Crystal record: La2ZnSi (Pmc21)

La2ZnSi was modelled from La2AlSi (Pmc21; itself a constructed crystal) by replacing Al by Zn.

How was it computed?
Structure relaxed by r2SCAN in a DFT program. Relaxed separately: the hybrid HSE06, PBEsol and the hybrid HSEsol+SOC.

Computing times, on virtual CPUs of a shared AMD EPYC server
Method | k-points | One run
r2SCAN | 9×6×4 | 1.9 min on 1 CPU
PBEsol | 9×6×4 | 80 s on 1 CPU
r2SCAN+SOC | 9×6×4 | 3.9 min on 2 CPUs
HSE06 | 7×5×3 | 2.9 min on 2 CPUs
HSEsol+SOC | 7×5×3 | 3.3 min on 16 CPUs
One run is the wall time to compute the 8-atom cell from scratch, at fixed geometry with those k-points, plus any analysis of its bands, orbitals and charges, which differs between methods.

HSE06 tends to make a metal's bands too wide and its moments too large, so a GGA is often nearer to measurement. HSEsol+SOC tends to make a metal's bands too wide and its moments too large, so a GGA is often nearer to measurement. HSEsol is HSE06's screened hybrid on PBEsol in place of PBE. The density of states is a broadened average over interpolated bands, and can be 20% or more from the value at the Fermi level itself.

Where are the atoms?
The crystal is orthorhombic (Pmc21). Its primitive cell in JSON:
{"lattice_angstrom": [[4.1911, 0.0, 0.0], [0.0, 5.9972, 0.0], [0.0, 0.0, 8.4844]], "species": ["Zn", "Zn", "Si", "Si", "La", "La", "La", "La"], "fractional": [[0.0, 0.3623, 0.6541], [0.0, 0.6377, 0.1541], [0.5, 0.1305, 0.7119], [0.5, 0.8695, 0.2119], [0.0, 0.1303, 0.9981], [0.0, 0.8697, 0.4981], [0.5, 0.363, 0.36], [0.5, 0.637, 0.86]]}

What is known of its stability?
At 0 K, r2SCAN finds no imaginary vibration in a supercell of 96 atoms.

What does the calculation predict?
Formation energy (eV/atom): r2SCAN gives −0.572, HSE06 gives −0.570, PBEsol gives −0.508
Volume per atom (Å³): r2SCAN gives 26.66, HSE06 gives 26.98, PBEsol gives 25.35, HSEsol+SOC gives 26.10
Bulk modulus (GPa): PBEsol gives 58
Density of states at E_F (states/eV per atom): r2SCAN gives 0.96, HSE06 gives 0.85, PBEsol gives 1.08, HSEsol+SOC gives 0.85
Shear modulus (GPa): PBEsol gives 24
Debye temperature from elasticity (K): PBEsol gives 226
Highest phonon at Γ (cm⁻¹): PBEsol gives 275

It has no band gap in r2SCAN, and the states at the Fermi level are mainly La d. It has none in HSE06 or HSEsol+SOC either.